Relaxed structures from a DFT study of the reaction SiHCl3(g) → SiCl3* + H* (dissociative adsorption) at two neighbouring atoms of a step's edge (bare C and bare C) on otherwise H-covered 4H-SiC(0001) with bilayer steps

They can include metastable forms and reference structures, such as a clean host or a free molecule. Learned potentials proposed many of the starting structures, and made any amorphous part.

A slab (C80Cl3H63Si81, net moment 2 μB), relaxed in r2SCAN+rVV10 with the first 96 atoms held:
227
Lattice="12.2996 0 0 0 21.3035 0 0 0 22.5" pbc="T T F"
H 0 1.775 6
H 3.075 1.775 6
H 6.15 1.775 6
H 9.225 1.775 6
H 1.537 4.438 6
H 4.612 4.438 6
H 7.687 4.438 6
H 10.762 4.438 6
H 0 7.101 6
H 3.075 7.101 6
H 6.15 7.101 6
H 9.225 7.101 6
H 1.537 9.764 6
H 4.612 9.764 6
H 7.687 9.764 6
H 10.762 9.764 6
H 0 12.427 6
H 3.075 12.427 6
H 6.15 12.427 6
H 9.225 12.427 6
H 1.537 15.09 6
H 4.612 15.09 6
H 7.687 15.09 6
H 10.762 15.09 6
H 0 17.753 6
H 3.075 17.753 6
H 6.15 17.753 6
H 9.225 17.753 6
H 1.537 20.416 6
H 4.612 20.416 6
H 7.687 20.416 6
H 10.762 20.416 6
C 0 1.775 7.08
C 3.075 1.775 7.08
C 6.15 1.775 7.08
C 9.225 1.775 7.08
C 1.537 4.438 7.08
C 4.612 4.438 7.08
C 7.687 4.438 7.08
C 10.762 4.438 7.08
C 0 7.101 7.08
C 3.075 7.101 7.08
C 6.15 7.101 7.08
C 9.225 7.101 7.08
C 1.537 9.764 7.08
C 4.612 9.764 7.08
C 7.687 9.764 7.08
C 10.762 9.764 7.08
C 0 12.427 7.08
C 3.075 12.427 7.08
C 6.15 12.427 7.08
C 9.225 12.427 7.08
C 1.537 15.09 7.08
C 4.612 15.09 7.08
C 7.687 15.09 7.08
C 10.762 15.09 7.08
C 0 17.753 7.08
C 3.075 17.753 7.08
C 6.15 17.753 7.08
C 9.225 17.753 7.08
C 1.537 20.416 7.08
C 4.612 20.416 7.08
C 7.687 20.416 7.08
C 10.762 20.416 7.08
Si 0 0 7.707
Si 3.075 0 7.707
Si 6.15 0 7.707
Si 9.225 0 7.707
Si 1.537 2.663 7.707
Si 4.612 2.663 7.707
Si 7.687 2.663 7.707
Si 10.762 2.663 7.707
Si 0 5.326 7.707
Si 3.075 5.326 7.707
Si 6.15 5.326 7.707
Si 9.225 5.326 7.707
Si 1.537 7.989 7.707
Si 4.612 7.989 7.707
Si 7.687 7.989 7.707
Si 10.762 7.989 7.707
Si 0 10.652 7.707
Si 3.075 10.652 7.707
Si 6.15 10.652 7.707
Si 9.225 10.652 7.707
Si 1.537 13.315 7.707
Si 4.612 13.315 7.707
Si 7.687 13.315 7.707
Si 10.762 13.315 7.707
Si 0 15.978 7.707
Si 3.075 15.978 7.707
Si 6.15 15.978 7.707
Si 9.225 15.978 7.707
Si 1.537 18.641 7.707
Si 4.612 18.641 7.707
Si 7.687 18.641 7.707
Si 10.762 18.641 7.707
C 0 0.006 9.546
C 3.075 0.007 9.546
C 6.15 0.007 9.546
C 9.225 0.006 9.546
C 7.687 2.65 9.578
C 10.762 2.65 9.578
C 1.537 2.65 9.578
C 4.612 2.651 9.579
C 0 5.298 9.601
C 3.074 5.299 9.603
C 6.15 5.298 9.602
C 9.225 5.298 9.601
C 1.537 7.97 9.604
C 4.612 7.962 9.598
C 7.687 7.969 9.603
C 10.762 7.969 9.603
C 0 10.645 9.609
C 3.073 10.646 9.606
C 6.152 10.644 9.605
C 9.224 10.644 9.609
C 1.538 13.32 9.597
C 4.611 13.321 9.594
C 7.687 13.32 9.595
C 10.762 13.321 9.595
C 0 15.994 9.601
C 3.076 15.994 9.601
C 6.15 15.994 9.6
C 9.225 15.994 9.6
C 1.538 18.677 9.65
C 4.613 18.677 9.65
C 7.687 18.677 9.65
C 10.762 18.676 9.65
Si 0 1.757 10.172
Si 3.075 1.757 10.172
Si 6.15 1.757 10.172
Si 9.225 1.757 10.172
Si 1.537 4.401 10.231
Si 4.612 4.403 10.231
Si 7.688 4.401 10.231
Si 10.762 4.401 10.23
Si 0 7.067 10.235
Si 3.074 7.068 10.238
Si 6.151 7.068 10.238
Si 9.225 7.067 10.235
Si 1.537 9.745 10.245
Si 7.688 9.744 10.244
Si 10.762 9.745 10.245
Si 4.612 9.752 10.232
Si 0 12.429 10.208
Si 3.076 12.427 10.212
Si 6.147 12.427 10.198
Si 9.225 12.428 10.205
Si 1.538 15.1 10.216
Si 4.613 15.1 10.215
Si 7.688 15.101 10.21
Si 10.762 15.1 10.215
Si 0 17.772 10.245
Si 3.075 17.772 10.246
Si 6.15 17.772 10.246
Si 9.225 17.772 10.245
Si 1.538 20.497 10.258
Si 4.612 20.497 10.258
Si 7.687 20.497 10.258
Si 10.762 20.497 10.258
H 3.086 12.451 11.704
H 6.146 12.455 11.693
H 9.223 12.464 11.698
H 12.297 12.464 11.7
H 1.538 15.093 11.706
H 4.62 15.087 11.707
H 7.688 15.091 11.702
H 10.759 15.091 11.706
H 0 17.735 11.737
H 3.075 17.736 11.737
H 6.151 17.732 11.738
H 9.224 17.733 11.737
C 0 1.588 12.048
C 3.075 1.589 12.048
C 6.15 1.589 12.048
C 9.225 1.588 12.048
C 1.536 4.294 12.118
C 4.612 4.297 12.119
C 7.689 4.293 12.118
C 10.762 4.295 12.117
C 3.069 6.99 12.128
C 6.156 6.99 12.126
C 9.226 6.994 12.122
C 12.298 6.995 12.122
C 4.613 9.5 12.061
C 1.532 9.644 12.121
C 7.692 9.641 12.119
C 10.761 9.64 12.121
Si 1.538 0.521 12.347
Si 4.612 0.521 12.348
Si 7.687 0.521 12.348
Si 10.762 0.519 12.347
H 1.527 10.659 12.543
H 7.705 10.657 12.539
H 10.758 10.654 12.546
Si -0.001 3.363 12.72
Si 3.075 3.366 12.72
Si 6.15 3.365 12.72
Si 9.226 3.363 12.72
Si 1.531 6.084 12.739
Si 4.613 6.091 12.739
Si 7.693 6.084 12.738
Si 10.762 6.087 12.735
Si 3.064 8.782 12.762
Si 6.16 8.781 12.764
Si 9.227 8.772 12.754
Si 12.297 8.773 12.752
H 1.538 21.203 13.699
H 4.612 21.204 13.699
H 7.687 21.203 13.699
H 10.762 21.202 13.698
Si 7.138 13.148 14.121
H -0.001 3.35 14.21
H 3.074 3.352 14.21
H 6.151 3.352 14.21
H 9.226 3.35 14.21
H 1.528 6.09 14.23
H 4.614 6.096 14.23
H 7.696 6.09 14.229
H 10.762 6.094 14.226
H 9.224 8.77 14.243
H 12.298 8.773 14.242
H 3.079 8.793 14.251
H 6.15 8.777 14.252
Cl 5.487 12.057 14.657
Cl 6.948 15.051 14.837
Cl 8.803 12.263 14.934

A slab (C80Cl3H63Si81, net moment 2 μB), relaxed in r2SCAN+rVV10 with the first 96 atoms held:
227
Lattice="12.2996 0 0 0 21.3035 0 0 0 22.5" pbc="T T F"
H 0 1.775 6
H 3.075 1.775 6
H 6.15 1.775 6
H 9.225 1.775 6
H 1.537 4.438 6
H 4.612 4.438 6
H 7.687 4.438 6
H 10.762 4.438 6
H 0 7.101 6
H 3.075 7.101 6
H 6.15 7.101 6
H 9.225 7.101 6
H 1.537 9.764 6
H 4.612 9.764 6
H 7.687 9.764 6
H 10.762 9.764 6
H 0 12.427 6
H 3.075 12.427 6
H 6.15 12.427 6
H 9.225 12.427 6
H 1.537 15.09 6
H 4.612 15.09 6
H 7.687 15.09 6
H 10.762 15.09 6
H 0 17.753 6
H 3.075 17.753 6
H 6.15 17.753 6
H 9.225 17.753 6
H 1.537 20.416 6
H 4.612 20.416 6
H 7.687 20.416 6
H 10.762 20.416 6
C 0 1.775 7.08
C 3.075 1.775 7.08
C 6.15 1.775 7.08
C 9.225 1.775 7.08
C 1.537 4.438 7.08
C 4.612 4.438 7.08
C 7.687 4.438 7.08
C 10.762 4.438 7.08
C 0 7.101 7.08
C 3.075 7.101 7.08
C 6.15 7.101 7.08
C 9.225 7.101 7.08
C 1.537 9.764 7.08
C 4.612 9.764 7.08
C 7.687 9.764 7.08
C 10.762 9.764 7.08
C 0 12.427 7.08
C 3.075 12.427 7.08
C 6.15 12.427 7.08
C 9.225 12.427 7.08
C 1.537 15.09 7.08
C 4.612 15.09 7.08
C 7.687 15.09 7.08
C 10.762 15.09 7.08
C 0 17.753 7.08
C 3.075 17.753 7.08
C 6.15 17.753 7.08
C 9.225 17.753 7.08
C 1.537 20.416 7.08
C 4.612 20.416 7.08
C 7.687 20.416 7.08
C 10.762 20.416 7.08
Si 0 0 7.707
Si 3.075 0 7.707
Si 6.15 0 7.707
Si 9.225 0 7.707
Si 1.537 2.663 7.707
Si 4.612 2.663 7.707
Si 7.687 2.663 7.707
Si 10.762 2.663 7.707
Si 0 5.326 7.707
Si 3.075 5.326 7.707
Si 6.15 5.326 7.707
Si 9.225 5.326 7.707
Si 1.537 7.989 7.707
Si 4.612 7.989 7.707
Si 7.687 7.989 7.707
Si 10.762 7.989 7.707
Si 0 10.652 7.707
Si 3.075 10.652 7.707
Si 6.15 10.652 7.707
Si 9.225 10.652 7.707
Si 1.537 13.315 7.707
Si 4.612 13.315 7.707
Si 7.687 13.315 7.707
Si 10.762 13.315 7.707
Si 0 15.978 7.707
Si 3.075 15.978 7.707
Si 6.15 15.978 7.707
Si 9.225 15.978 7.707
Si 1.537 18.641 7.707
Si 4.612 18.641 7.707
Si 7.687 18.641 7.707
Si 10.762 18.641 7.707
C 0 0.006 9.546
C 3.075 0.006 9.546
C 6.15 0.007 9.546
C 9.225 0.007 9.546
C 1.537 2.65 9.578
C 10.762 2.65 9.579
C 4.612 2.651 9.579
C 7.688 2.65 9.579
C 0 5.298 9.602
C 3.074 5.298 9.603
C 6.15 5.298 9.604
C 9.225 5.298 9.603
C 1.538 7.97 9.604
C 4.613 7.963 9.599
C 7.687 7.962 9.599
C 10.762 7.969 9.604
C 0 10.645 9.609
C 3.073 10.646 9.606
C 6.15 10.648 9.604
C 9.227 10.646 9.606
C 1.538 13.32 9.596
C 4.613 13.32 9.597
C 7.687 13.32 9.596
C 10.761 13.32 9.597
C 0 15.994 9.6
C 3.075 15.994 9.6
C 6.15 15.994 9.599
C 9.225 15.995 9.599
C 1.538 18.676 9.649
C 4.613 18.677 9.65
C 7.687 18.677 9.65
C 10.762 18.677 9.649
Si 0 1.756 10.172
Si 3.075 1.756 10.172
Si 6.15 1.757 10.172
Si 9.225 1.757 10.172
Si 1.537 4.401 10.231
Si 4.612 4.402 10.232
Si 7.688 4.402 10.232
Si 10.763 4.4 10.231
Si 0 7.067 10.235
Si 3.074 7.068 10.239
Si 6.15 7.068 10.241
Si 9.226 7.067 10.238
Si 1.538 9.746 10.245
Si 10.763 9.746 10.245
Si 4.612 9.754 10.23
Si 7.687 9.754 10.228
Si 0 12.43 10.207
Si 3.076 12.428 10.212
Si 6.15 12.428 10.211
Si 9.222 12.429 10.211
Si 1.538 15.1 10.215
Si 4.613 15.1 10.217
Si 7.687 15.101 10.214
Si 10.762 15.101 10.215
Si 0 17.771 10.245
Si 3.075 17.771 10.245
Si 6.15 17.771 10.245
Si 9.225 17.771 10.245
Si 1.538 20.496 10.257
Si 4.613 20.496 10.257
Si 7.687 20.497 10.257
Si 10.762 20.496 10.257
H 3.077 12.449 11.702
H 6.15 12.444 11.702
H 9.215 12.45 11.704
H 0 12.463 11.699
H 1.538 15.092 11.705
H 4.615 15.091 11.707
H 7.689 15.096 11.703
H 10.76 15.094 11.705
H 0 17.736 11.736
H 3.075 17.736 11.737
H 6.15 17.734 11.737
H 9.224 17.733 11.736
C 0 1.585 12.048
C 3.075 1.587 12.048
C 6.15 1.589 12.048
C 9.225 1.587 12.048
C 1.536 4.292 12.118
C 4.611 4.294 12.12
C 7.689 4.294 12.12
C 10.764 4.292 12.118
C 0 6.993 12.123
C 3.067 6.989 12.129
C 6.15 6.982 12.134
C 9.232 6.989 12.129
C 4.608 9.503 12.058
C 7.692 9.502 12.057
C 1.533 9.643 12.122
C 10.768 9.643 12.121
Si 1.538 0.518 12.347
Si 4.613 0.519 12.347
Si 7.687 0.52 12.347
Si 10.762 0.518 12.347
H 1.529 10.659 12.543
H 10.774 10.658 12.543
Si 0 3.36 12.72
Si 3.074 3.362 12.721
Si 6.15 3.364 12.721
Si 9.226 3.362 12.721
Si 1.532 6.082 12.739
Si 4.605 6.084 12.744
Si 7.694 6.084 12.745
Si 10.769 6.082 12.74
Si 0.001 8.771 12.752
Si 3.063 8.781 12.762
Si 6.149 8.789 12.767
Si 9.238 8.78 12.76
H 1.538 21.201 13.698
H 4.613 21.203 13.699
H 7.687 21.203 13.699
H 10.762 21.201 13.698
H 7.356 11.465 13.757
H 0 3.348 14.21
H 3.073 3.35 14.211
H 9.227 3.35 14.211
H 6.15 3.352 14.211
H 1.528 6.088 14.23
H 4.603 6.089 14.235
H 7.697 6.089 14.236
H 10.772 6.088 14.231
H 0 8.771 14.243
H 9.214 8.797 14.25
H 3.083 8.79 14.251
H 6.155 8.815 14.257
Cl 4.645 12.087 14.511
Cl 7.208 14.184 14.671
Si 6.655 12.234 14.794
Cl 7.134 11.489 16.618

A slab (C80Cl3H63Si81), relaxed in r2SCAN+rVV10 with the first 96 atoms held:
227
Lattice="12.2996 0 0 0 21.3035 0 0 0 22.5" pbc="T T F"
H 0 1.775 6
H 3.075 1.775 6
H 6.15 1.775 6
H 9.225 1.775 6
H 1.537 4.438 6
H 4.612 4.438 6
H 7.687 4.438 6
H 10.762 4.438 6
H 0 7.101 6
H 3.075 7.101 6
H 6.15 7.101 6
H 9.225 7.101 6
H 1.537 9.764 6
H 4.612 9.764 6
H 7.687 9.764 6
H 10.762 9.764 6
H 0 12.427 6
H 3.075 12.427 6
H 6.15 12.427 6
H 9.225 12.427 6
H 1.537 15.09 6
H 4.612 15.09 6
H 7.687 15.09 6
H 10.762 15.09 6
H 0 17.753 6
H 3.075 17.753 6
H 6.15 17.753 6
H 9.225 17.753 6
H 1.537 20.416 6
H 4.612 20.416 6
H 7.687 20.416 6
H 10.762 20.416 6
C 0 1.775 7.08
C 3.075 1.775 7.08
C 6.15 1.775 7.08
C 9.225 1.775 7.08
C 1.537 4.438 7.08
C 4.612 4.438 7.08
C 7.687 4.438 7.08
C 10.762 4.438 7.08
C 0 7.101 7.08
C 3.075 7.101 7.08
C 6.15 7.101 7.08
C 9.225 7.101 7.08
C 1.537 9.764 7.08
C 4.612 9.764 7.08
C 7.687 9.764 7.08
C 10.762 9.764 7.08
C 0 12.427 7.08
C 3.075 12.427 7.08
C 6.15 12.427 7.08
C 9.225 12.427 7.08
C 1.537 15.09 7.08
C 4.612 15.09 7.08
C 7.687 15.09 7.08
C 10.762 15.09 7.08
C 0 17.753 7.08
C 3.075 17.753 7.08
C 6.15 17.753 7.08
C 9.225 17.753 7.08
C 1.537 20.416 7.08
C 4.612 20.416 7.08
C 7.687 20.416 7.08
C 10.762 20.416 7.08
Si 0 0 7.707
Si 3.075 0 7.707
Si 6.15 0 7.707
Si 9.225 0 7.707
Si 1.537 2.663 7.707
Si 4.612 2.663 7.707
Si 7.687 2.663 7.707
Si 10.762 2.663 7.707
Si 0 5.326 7.707
Si 3.075 5.326 7.707
Si 6.15 5.326 7.707
Si 9.225 5.326 7.707
Si 1.537 7.989 7.707
Si 4.612 7.989 7.707
Si 7.687 7.989 7.707
Si 10.762 7.989 7.707
Si 0 10.652 7.707
Si 3.075 10.652 7.707
Si 6.15 10.652 7.707
Si 9.225 10.652 7.707
Si 1.537 13.315 7.707
Si 4.612 13.315 7.707
Si 7.687 13.315 7.707
Si 10.762 13.315 7.707
Si 0 15.978 7.707
Si 3.075 15.978 7.707
Si 6.15 15.978 7.707
Si 9.225 15.978 7.707
Si 1.537 18.641 7.707
Si 4.612 18.641 7.707
Si 7.687 18.641 7.707
Si 10.762 18.641 7.707
C 0 0.005 9.545
C 3.075 0.004 9.546
C 6.15 0.004 9.546
C 9.225 0.005 9.546
C 1.538 2.647 9.577
C 4.612 2.647 9.578
C 7.687 2.647 9.577
C 10.762 2.647 9.578
C 0 5.294 9.6
C 3.078 5.297 9.597
C 6.147 5.297 9.597
C 9.225 5.294 9.6
C 1.538 7.964 9.597
C 4.612 8.002 9.646
C 7.687 7.964 9.597
C 10.762 7.966 9.602
C 0 10.643 9.604
C 3.079 10.648 9.628
C 6.146 10.647 9.629
C 9.224 10.643 9.604
C 1.532 13.325 9.586
C 4.612 13.327 9.576
C 7.692 13.325 9.586
C 10.762 13.319 9.597
C -0.001 15.995 9.6
C 3.074 15.995 9.6
C 6.15 15.995 9.6
C 9.226 15.995 9.6
C 1.537 18.676 9.649
C 4.612 18.675 9.649
C 7.687 18.676 9.649
C 10.762 18.676 9.649
Si 0 1.753 10.172
Si 3.075 1.753 10.172
Si 6.15 1.753 10.172
Si 9.225 1.754 10.172
Si 1.538 4.398 10.227
Si 4.612 4.397 10.228
Si 7.687 4.398 10.227
Si 10.762 4.397 10.229
Si 0 7.062 10.232
Si 3.075 7.065 10.23
Si 6.15 7.065 10.23
Si 9.225 7.062 10.232
Si 1.534 9.74 10.236
Si 7.691 9.74 10.236
Si 10.762 9.744 10.239
Si 0.002 12.428 10.206
Si 3.074 12.444 10.189
Si 6.151 12.444 10.189
Si 9.223 12.428 10.206
Si 1.536 15.101 10.213
Si 4.612 15.099 10.212
Si 7.688 15.101 10.213
Si 10.762 15.1 10.215
Si 0 17.771 10.245
Si 3.075 17.771 10.245
Si 6.15 17.771 10.245
Si 9.225 17.771 10.245
Si 4.612 9.796 10.341
Si 1.537 20.494 10.256
Si 4.612 20.494 10.256
Si 7.687 20.494 10.256
Si 10.762 20.494 10.256
H 0.01 12.457 11.698
H 3.087 12.502 11.659
H 6.138 12.502 11.66
H 9.215 12.457 11.698
H 1.537 15.086 11.703
H 4.613 15.078 11.702
H 7.688 15.086 11.704
H 10.762 15.093 11.705
H 0 17.736 11.736
H 3.075 17.736 11.737
H 6.15 17.736 11.736
H 9.225 17.736 11.736
C 0 1.581 12.047
C 3.075 1.581 12.047
C 6.15 1.581 12.047
C 9.225 1.581 12.047
C 1.537 4.283 12.112
C 4.612 4.284 12.116
C 7.688 4.283 12.112
C 10.762 4.286 12.116
C 3.075 6.966 12.105
C 6.15 6.966 12.105
C 9.226 6.982 12.119
C 12.298 6.982 12.119
C 1.531 9.613 12.095
C 7.694 9.613 12.095
C 10.762 9.631 12.112
Si 1.537 0.513 12.346
Si 4.612 0.513 12.346
Si 7.687 0.513 12.346
Si 10.762 0.513 12.346
C 4.612 9.701 12.381
H 1.543 10.62 12.53
H 7.683 10.62 12.53
H 10.762 10.642 12.543
Si -0.001 3.355 12.717
Si 3.074 3.355 12.718
Si 6.151 3.355 12.718
Si 9.225 3.355 12.718
Si 1.533 6.069 12.731
Si 4.612 6.071 12.728
Si 7.692 6.069 12.731
Si 10.762 6.076 12.734
Si 9.23 8.761 12.742
Si 12.295 8.761 12.742
Si 3.015 8.707 12.777
Si 6.21 8.707 12.777
H 1.537 21.195 13.697
H 4.612 21.196 13.697
H 7.687 21.196 13.697
H 10.763 21.194 13.696
Si 4.613 10.914 13.85
Cl 2.979 12.138 14.09
Cl 6.249 12.135 14.091
H 0.002 3.347 14.208
H 3.073 3.347 14.208
H 6.152 3.347 14.208
H 9.222 3.347 14.208
H 1.544 6.08 14.221
H 4.613 6.103 14.22
H 7.681 6.08 14.221
H 10.762 6.085 14.225
H 2.829 8.603 14.241
H 6.396 8.603 14.241
H 0.002 8.776 14.231
H 9.223 8.776 14.231
Cl 4.611 9.93 15.665

A slab (C80Cl3H63Si81, net moment 2 μB), relaxed in r2SCAN+rVV10 with the first 96 atoms held:
227
Lattice="12.2996 0 0 0 21.3035 0 0 0 22.5" pbc="T T F"
H 0 1.775 6
H 3.075 1.775 6
H 6.15 1.775 6
H 9.225 1.775 6
H 1.537 4.438 6
H 4.612 4.438 6
H 7.687 4.438 6
H 10.762 4.438 6
H 0 7.101 6
H 3.075 7.101 6
H 6.15 7.101 6
H 9.225 7.101 6
H 1.537 9.764 6
H 4.612 9.764 6
H 7.687 9.764 6
H 10.762 9.764 6
H 0 12.427 6
H 3.075 12.427 6
H 6.15 12.427 6
H 9.225 12.427 6
H 1.537 15.09 6
H 4.612 15.09 6
H 7.687 15.09 6
H 10.762 15.09 6
H 0 17.753 6
H 3.075 17.753 6
H 6.15 17.753 6
H 9.225 17.753 6
H 1.537 20.416 6
H 4.612 20.416 6
H 7.687 20.416 6
H 10.762 20.416 6
C 0 1.775 7.08
C 3.075 1.775 7.08
C 6.15 1.775 7.08
C 9.225 1.775 7.08
C 1.537 4.438 7.08
C 4.612 4.438 7.08
C 7.687 4.438 7.08
C 10.762 4.438 7.08
C 0 7.101 7.08
C 3.075 7.101 7.08
C 6.15 7.101 7.08
C 9.225 7.101 7.08
C 1.537 9.764 7.08
C 4.612 9.764 7.08
C 7.687 9.764 7.08
C 10.762 9.764 7.08
C 0 12.427 7.08
C 3.075 12.427 7.08
C 6.15 12.427 7.08
C 9.225 12.427 7.08
C 1.537 15.09 7.08
C 4.612 15.09 7.08
C 7.687 15.09 7.08
C 10.762 15.09 7.08
C 0 17.753 7.08
C 3.075 17.753 7.08
C 6.15 17.753 7.08
C 9.225 17.753 7.08
C 1.537 20.416 7.08
C 4.612 20.416 7.08
C 7.687 20.416 7.08
C 10.762 20.416 7.08
Si 0 0 7.707
Si 3.075 0 7.707
Si 6.15 0 7.707
Si 9.225 0 7.707
Si 1.537 2.663 7.707
Si 4.612 2.663 7.707
Si 7.687 2.663 7.707
Si 10.762 2.663 7.707
Si 0 5.326 7.707
Si 3.075 5.326 7.707
Si 6.15 5.326 7.707
Si 9.225 5.326 7.707
Si 1.537 7.989 7.707
Si 4.612 7.989 7.707
Si 7.687 7.989 7.707
Si 10.762 7.989 7.707
Si 0 10.652 7.707
Si 3.075 10.652 7.707
Si 6.15 10.652 7.707
Si 9.225 10.652 7.707
Si 1.537 13.315 7.707
Si 4.612 13.315 7.707
Si 7.687 13.315 7.707
Si 10.762 13.315 7.707
Si 0 15.978 7.707
Si 3.075 15.978 7.707
Si 6.15 15.978 7.707
Si 9.225 15.978 7.707
Si 1.537 18.641 7.707
Si 4.612 18.641 7.707
Si 7.687 18.641 7.707
Si 10.762 18.641 7.707
C 0 0.006 9.546
C 3.075 0.007 9.546
C 6.15 0.007 9.546
C 9.225 0.006 9.546
C 10.762 2.65 9.578
C 1.537 2.65 9.578
C 4.612 2.651 9.579
C 7.687 2.65 9.578
C 0 5.298 9.601
C 3.074 5.299 9.603
C 6.15 5.298 9.602
C 9.225 5.298 9.601
C 1.537 7.97 9.604
C 4.612 7.962 9.598
C 7.687 7.97 9.604
C 10.762 7.969 9.603
C 0 10.645 9.609
C 3.073 10.646 9.606
C 6.152 10.643 9.604
C 9.224 10.645 9.608
C 1.538 13.32 9.597
C 4.611 13.32 9.595
C 7.687 13.32 9.595
C 10.762 13.321 9.595
C 0 15.994 9.601
C 3.076 15.994 9.601
C 6.15 15.994 9.601
C 9.225 15.994 9.6
C 4.613 18.677 9.65
C 7.687 18.677 9.65
C 10.762 18.676 9.65
C 1.538 18.676 9.65
Si 0 1.757 10.172
Si 3.075 1.758 10.172
Si 6.15 1.758 10.172
Si 9.225 1.757 10.172
Si 1.537 4.401 10.231
Si 4.612 4.403 10.231
Si 7.688 4.401 10.231
Si 10.762 4.401 10.23
Si 0 7.067 10.235
Si 3.074 7.068 10.238
Si 6.151 7.068 10.238
Si 9.225 7.067 10.235
Si 1.537 9.745 10.245
Si 7.688 9.744 10.245
Si 10.762 9.745 10.245
Si 4.611 9.752 10.231
Si 0 12.429 10.207
Si 3.076 12.427 10.212
Si 6.148 12.425 10.194
Si 9.225 12.428 10.206
Si 1.538 15.1 10.216
Si 4.613 15.099 10.214
Si 7.687 15.101 10.21
Si 10.762 15.1 10.215
Si 0 17.772 10.245
Si 3.076 17.772 10.246
Si 6.15 17.772 10.246
Si 9.225 17.772 10.246
Si 1.538 20.497 10.258
Si 4.612 20.498 10.258
Si 7.687 20.497 10.258
Si 10.762 20.497 10.258
H 3.085 12.451 11.704
H 6.148 12.451 11.691
H 9.222 12.464 11.698
H 12.297 12.464 11.699
H 1.538 15.093 11.706
H 4.62 15.085 11.707
H 7.688 15.092 11.704
H 10.76 15.091 11.706
H 0 17.735 11.737
H 3.078 17.733 11.738
H 6.15 17.733 11.738
H 9.224 17.734 11.737
C 0 1.588 12.048
C 3.075 1.589 12.048
C 6.15 1.589 12.048
C 9.225 1.588 12.048
C 1.536 4.294 12.118
C 4.612 4.298 12.119
C 7.689 4.294 12.118
C 10.762 4.295 12.118
C 3.068 6.991 12.128
C 6.156 6.991 12.127
C 9.226 6.995 12.122
C 12.298 6.995 12.122
C 4.612 9.501 12.06
C 1.532 9.644 12.121
C 7.691 9.644 12.121
C 10.761 9.64 12.12
Si 1.538 0.521 12.348
Si 4.612 0.521 12.348
Si 7.687 0.521 12.348
Si 10.762 0.519 12.347
H 1.527 10.659 12.543
H 7.704 10.658 12.545
H 10.758 10.654 12.544
Si -0.001 3.363 12.72
Si 3.075 3.366 12.72
Si 6.15 3.366 12.72
Si 9.226 3.363 12.72
Si 1.531 6.084 12.739
Si 4.613 6.091 12.74
Si 7.693 6.084 12.739
Si 10.762 6.087 12.735
Si 3.064 8.783 12.761
Si 6.16 8.783 12.764
Si 9.226 8.773 12.753
Si 12.297 8.773 12.752
H 1.538 21.203 13.699
H 4.612 21.204 13.699
H 7.687 21.203 13.699
H 10.762 21.202 13.698
Si 6.715 13.402 14.058
H -0.001 3.35 14.21
H 3.074 3.353 14.21
H 6.151 3.352 14.21
H 9.226 3.351 14.21
H 1.527 6.09 14.23
H 4.613 6.096 14.231
H 7.696 6.09 14.23
H 10.762 6.094 14.227
H 9.224 8.775 14.243
H 12.297 8.774 14.242
H 3.08 8.794 14.251
H 6.147 8.784 14.252
Cl 5.215 12.107 14.591
Cl 6.304 15.26 14.805
Cl 8.48 12.71 14.851
